Relaxed surfaces of KTeO3 (I4)

Miller indices refer to the conventional cell with roughly a = 5.6 Å, c = 10.0 Å. A slab's termination, or an adsorbate's site, needn't be the most stable one. Unless it was free, the lattice is the bulk crystal's, which may come from another functional.

A (101) slab (6 K, 18 O and 6 Te atoms), relaxed in r2SCAN with the first 10 atoms held:
30
Lattice="5.559 0 0 -2.7795 5.8026 0 0 0 29.0795" pbc="T T F"
Te 0 2.104 12.66
O 1.55 1.218 13.353
O 0 3.706 13.534
O 4.527 0.97 13.807
K 2.78 4.196 13.801
Te 2.78 0.558 14.983
O 2.78 2.161 15.857
O -1.747 5.595 15.965
K 0 2.865 16.241
O 1.23 5.347 16.42
Te -0.028 4.723 7.81
O 1.734 4.332 8.265
O 2.564 0.549 8.634
K -0.099 0.997 9.107
O -0.909 3.63 9.092
Te 2.828 3.21 10.142
O 2.809 4.799 11.041
O 1.027 2.456 11.073
K -0.014 5.511 11.416
O 3.967 2.193 11.475
Te 2.767 5.259 17.546
O -0.981 4.533 18.343
O -0.038 1.048 18.401
O 1.906 3.962 18.462
K 2.658 1.656 18.898
Te -0.519 4.111 20.178
O 0.593 2.737 20.496
O 0.068 5.706 20.809
O 3.477 3.735 20.992
K 5.335 0.441 21.378

A (100) slab (8 K, 24 O and 8 Te atoms), relaxed in r2SCAN with the first 16 atoms held:
40
Lattice="5.559 0 0 0 10.1872 0 0 0 26.3577" pbc="T T F"
Te 2.78 0.337 11.789
O 2.78 2.162 11.789
K 0 2.72 11.789
Te 2.78 5.186 11.789
O 2.78 7.012 11.789
K 0 7.814 11.789
O 4.329 10.078 12.822
O 1.032 4.985 13.019
O 1.747 10.078 13.339
O 4.009 4.985 13.536
Te 0 0.093 14.569
O 0 1.919 14.569
K 2.78 2.72 14.569
Te 0 5.43 14.569
O 0 7.255 14.569
K 2.78 7.814 14.569
O 4.793 4.792 7.614
O 1.989 0.373 8.051
K 3.03 2.805 8.485
K 2.85 8.051 8.673
Te 0.409 0.412 8.977
O 5.533 7.326 9.03
Te 0.005 5.509 9.064
O 0.112 2.216 9.19
O 1.751 5.088 9.465
O 3.677 9.769 10.397
O 4.618 5.027 10.603
O 1.059 0.069 10.839
O 1.72 5.162 15.518
O 3.721 10.121 15.755
O 4.662 4.676 15.961
O 1.029 10.182 16.893
O 2.667 7.31 17.167
Te 2.774 0.415 17.294
O 2.806 2.233 17.327
Te 2.371 5.506 17.381
K 5.489 2.957 17.685
K 5.309 7.899 17.872
O 0.79 5.466 18.306
O 3.546 9.885 18.744

A (114) slab (10 K, 30 O and 10 Te atoms), relaxed in r2SCAN with the first 20 atoms held:
50
Lattice="7.8616 0 0 3.9308 9.3675 0 0 0 26.2143" pbc="T T F"
O 4.297 3.948 11.109
O 7.496 3.714 11.261
K 5.896 8.668 11.422
K 9.827 8.668 11.422
O 7.862 6.583 11.818
O 3.931 6.715 12.022
O 1.826 2.488 12.055
Te 3.931 2.291 12.423
O 6.036 1.874 12.453
Te 7.862 2.424 12.628
O 0.366 0.649 13.247
O 3.565 0.415 13.398
K 5.896 5.369 13.56
K 9.827 5.369 13.56
O 3.931 3.284 13.955
O 7.862 3.416 14.16
O 9.688 8.557 14.192
O 6.036 7.943 14.59
Te 3.931 8.359 14.56
Te 7.862 8.492 14.765
O 9.855 8.993 7.643
O 5.917 8.666 7.781
Te 7.888 8.924 8.043
Te 3.947 8.87 8.117
O 3.886 1.005 9.172
O 7.945 0.974 9.219
K 5.929 2.666 9.381
K 1.96 2.762 9.423
O 8.075 7.667 9.484
O 3.763 7.667 9.589
O 5.846 5.789 9.811
O 9.974 5.419 10.034
Te 7.87 5.776 10.188
Te 3.983 5.784 10.444
O 3.754 6.371 15.323
O 8.237 6.601 15.379
K 5.915 2.236 15.75
K 1.988 2.461 15.946
O 3.904 9.279 16.137
O 3.965 0.056 16.334
O 5.957 5.804 16.607
O 9.838 5.154 16.879
Te 3.97 5.462 16.97
Te 7.883 5.497 16.994
O 4.18 3.674 17.115
O 7.658 3.709 17.156
K 5.895 8.31 17.886
K 9.87 8.37 17.972
O 3.924 6.625 18.357
O 7.936 6.669 18.373

A (114) slab (10 K, 30 O and 10 Te atoms), relaxed in r2SCAN with the first 20 atoms held:
50
Lattice="7.8616 0 0 3.9308 9.3675 0 0 0 26.2143" pbc="T T F"
O 4.297 3.948 11.109
O 7.496 3.714 11.261
K 5.896 8.668 11.422
K 9.827 8.668 11.422
O 7.862 6.583 11.818
O 3.931 6.715 12.022
O 1.826 2.488 12.055
Te 3.931 2.291 12.423
O 6.036 1.874 12.453
Te 7.862 2.424 12.628
O 0.366 0.649 13.247
O 3.565 0.415 13.398
K 5.896 5.369 13.56
K 9.827 5.369 13.56
O 3.931 3.284 13.955
O 7.862 3.416 14.16
O 9.688 8.557 14.192
O 6.036 7.943 14.59
Te 3.931 8.359 14.56
Te 7.862 8.492 14.765
O 9.82 9.281 8.028
Te 7.901 8.954 8.234
Te 4.027 8.827 8.356
O 5.893 8.424 8.739
O 3.39 7.23 9.319
K 5.93 2.487 9.432
O 8.351 7.453 9.369
O 3.836 0.885 9.548
K 1.875 2.586 9.468
O 5.641 5.684 9.704
O 7.894 0.678 9.757
O 9.973 5.173 10.246
Te 7.921 5.728 10.205
Te 3.939 5.744 10.475
O 3.766 6.365 15.313
O 8.236 6.608 15.363
K 5.914 2.236 15.732
K 1.987 2.448 15.919
O 3.904 9.269 16.142
O 3.966 0.048 16.336
O 5.961 5.798 16.598
O 9.835 5.145 16.841
Te 3.968 5.451 16.957
Te 7.884 5.491 16.981
O 4.178 3.665 17.119
O 7.658 3.704 17.155
K 5.894 8.299 17.883
K 9.874 8.376 17.976
O 3.917 6.613 18.345
O 7.947 6.665 18.357

A (112) slab (8 K, 24 O and 8 Te atoms), relaxed in r2SCAN with the first 16 atoms held:
40
Lattice="6.434 0 0 0 7.8616 0 0 0 27.7869" pbc="T T F"
O 1.768 2.105 12.048
Te 1.704 0 12.461
K 4.985 1.965 12.51
K 4.985 5.896 12.51
Te 1.898 3.931 12.61
O 1.321 5.757 12.627
O 3.15 0 13.576
O 3.342 3.931 13.725
O 0.429 3.565 13.783
O 0.259 0.366 14.004
O 5.801 6.036 15.16
K 2.584 1.965 15.622
Te 5.737 3.931 15.573
K 2.584 5.896 15.622
Te 5.93 0 15.722
O 5.354 1.826 15.739
O 5.161 0.548 7.994
O 4.444 5.985 9.128
Te 4.337 0.022 9.527
K 0.929 1.797 9.476
Te 4.141 3.872 9.497
K 0.778 5.911 9.466
O 3.797 1.959 9.911
O 2.62 7.587 10.256
O 5.719 3.874 10.441
O 5.644 0.007 10.823
O 2.787 4.393 10.839
O 0.749 3.929 16.664
O 0.956 0.004 16.796
O 4.336 7.515 16.794
O 4.21 4.176 16.873
O 4.028 1.996 18.265
O 3.409 5.819 18.732
Te 3.858 7.841 18.724
Te 3.858 3.892 18.787
K 0.46 1.994 18.859
K 0.743 5.732 19.332
O 5.489 7.725 19.477
O 2.287 3.583 19.631
O 5.386 3.968 19.734

A (103) slab (8 K, 24 O and 8 Te atoms), relaxed in r2SCAN with the first 15 atoms held:
40
Lattice="5.559 0 0 -2.7795 9.7712 0 0 0 26.8817" pbc="T T F"
Te 0 0.615 11.491
O 2.78 4.065 11.808
O 1.032 9.232 11.96
O -1.55 8.79 12.23
K 0 4.357 12.284
O 0 1.567 13.049
Te 0 8.141 13.148
O 1.55 7.028 13.306
O -1.032 6.586 13.576
K 2.78 1.985 13.733
Te 2.78 5.642 14.389
O 0 9.093 14.706
O 1.032 4.488 14.858
O 4.009 4.046 15.127
K 2.78 9.384 15.182
K 0.029 1.856 8.256
O 1.884 6.447 8.356
O 3.108 2.784 8.515
Te 0.396 5.45 8.665
K 0.003 8.963 9.563
O 1.025 3.926 9.731
O 2.749 9.498 9.87
O -0.314 6.346 10.107
Te 2.721 2.988 10.298
O 4.398 2.048 10.701
O 1.691 1.48 10.754
K 2.759 6.82 10.925
O 2.777 6.625 15.904
O 1.56 2.273 16.141
Te 0.01 3.421 16.096
O 4.539 1.852 16.331
K -0.216 7.09 17.062
Te 2.752 1.015 17.336
O 0.004 4.428 17.602
O -1.646 9.538 17.708
O 1.167 9.134 18.222
K 2.764 4.702 18.387
O 2.731 2.051 18.799
O 3.097 7.25 19.089
Te 2.791 9.037 19.182
